Relaxed structures from a DFT study of the gas-phase reaction Hf(CH3O)(MeCp)2(CH3) + cyclo[NHSiH2NHSiH2] → Hf(NHSiH2NHSiH2OCH3)(MeCp)2(CH3); second reactant: a molecular model of a silazane ring of two Si, surface modeled: silicon nitride

They can include metastable forms and fragments. Learned potentials proposed many of the starting structures.

A free molecule (14 C, 26 H, 1 Hf, 2 N, 1 O and 2 Si atoms, singlet), relaxed in ωB97X-D3(BJ):
46
pbc="F F F"
Hf 0.596 -0.422 0.713
C 2.529 -0.703 1.861
H 3.271 0.057 1.563
H 2.959 -1.688 1.607
H 2.442 -0.665 2.96
C -2.976 -0.992 0.758
H -3.069 -0.676 -0.291
H -3.158 -0.124 1.41
H -3.77 -1.728 0.962
C -1.63 -1.609 1.016
C -0.946 -1.673 2.265
H -1.272 -1.202 3.192
C 0.203 -2.486 2.108
H 0.93 -2.723 2.881
C 0.254 -2.907 0.758
H 1.034 -3.526 0.315
C -0.876 -2.369 0.089
H -1.126 -2.493 -0.965
C 1.522 2.002 3.241
H 1.397 3.038 3.598
H 1.147 1.328 4.026
H 2.597 1.814 3.115
C 0.778 1.81 1.951
C 1.288 2.017 0.64
H 2.323 2.254 0.394
C 0.23 1.856 -0.286
H 0.297 1.946 -1.369
C -0.934 1.511 0.437
H -1.912 1.315 0.007
C -0.596 1.489 1.818
H -1.278 1.281 2.642
C -2.487 1.383 -2.724
H -1.815 2.231 -2.511
H -2.86 1.482 -3.759
H -3.35 1.443 -2.042
O -1.835 0.142 -2.524
Si -0.691 -0.382 -3.597
H -0.508 -1.81 -3.265
H -1.26 -0.214 -4.965
N 0.787 0.483 -3.574
H 0.975 1.093 -4.357
Si 2.067 0.143 -2.442
H 3.164 -0.599 -3.13
H 2.639 1.437 -1.982
N 1.415 -0.787 -1.175
H 1.506 -1.777 -1.368

An intermediate (14 C, 26 H, 1 Hf, 2 N, 1 O and 2 Si atoms, singlet), relaxed in ωB97X-D3(BJ):
46
pbc="F F F"
Hf -0.087 0.075 0.363
C 1.978 -0.294 1.317
H 2.333 -1.32 1.118
H 2.017 -0.163 2.412
H 2.741 0.381 0.891
C 0.448 -3.467 0.026
H 0.328 -3.45 -1.068
H 1.508 -3.289 0.266
H 0.202 -4.483 0.374
C -0.44 -2.448 0.684
C -1.652 -1.935 0.166
H -2.061 -2.176 -0.813
C -2.202 -1.026 1.101
H -3.135 -0.474 0.994
C -1.341 -1.006 2.235
H -1.49 -0.43 3.147
C -0.265 -1.879 1.977
H 0.565 -2.084 2.649
C 0.632 2.024 3.316
H 0.211 1.166 3.862
H 1.726 1.924 3.322
H 0.372 2.937 3.877
C 0.108 2.107 1.91
C 0.863 2.401 0.742
H 1.943 2.526 0.71
C -0.013 2.47 -0.363
H 0.268 2.652 -1.4
C -1.33 2.234 0.119
H -2.241 2.243 -0.473
C -1.251 2.021 1.513
H -2.094 1.827 2.177
C -2.486 0.234 -2.129
H -2.614 1.179 -2.681
H -2.844 -0.588 -2.769
H -3.098 0.263 -1.217
O -1.128 0.038 -1.768
N 1.317 0.721 -3.455
H 1.33 1.277 -4.292
Si 0.04 -0.385 -2.983
H 0.153 -1.866 -3.194
H -0.907 -0.069 -4.13
N 1.208 -0.497 -1.368
H 1.569 -1.423 -1.169
Si 2.392 0.515 -2.146
H 3.655 -0.228 -2.414
H 2.772 1.766 -1.437
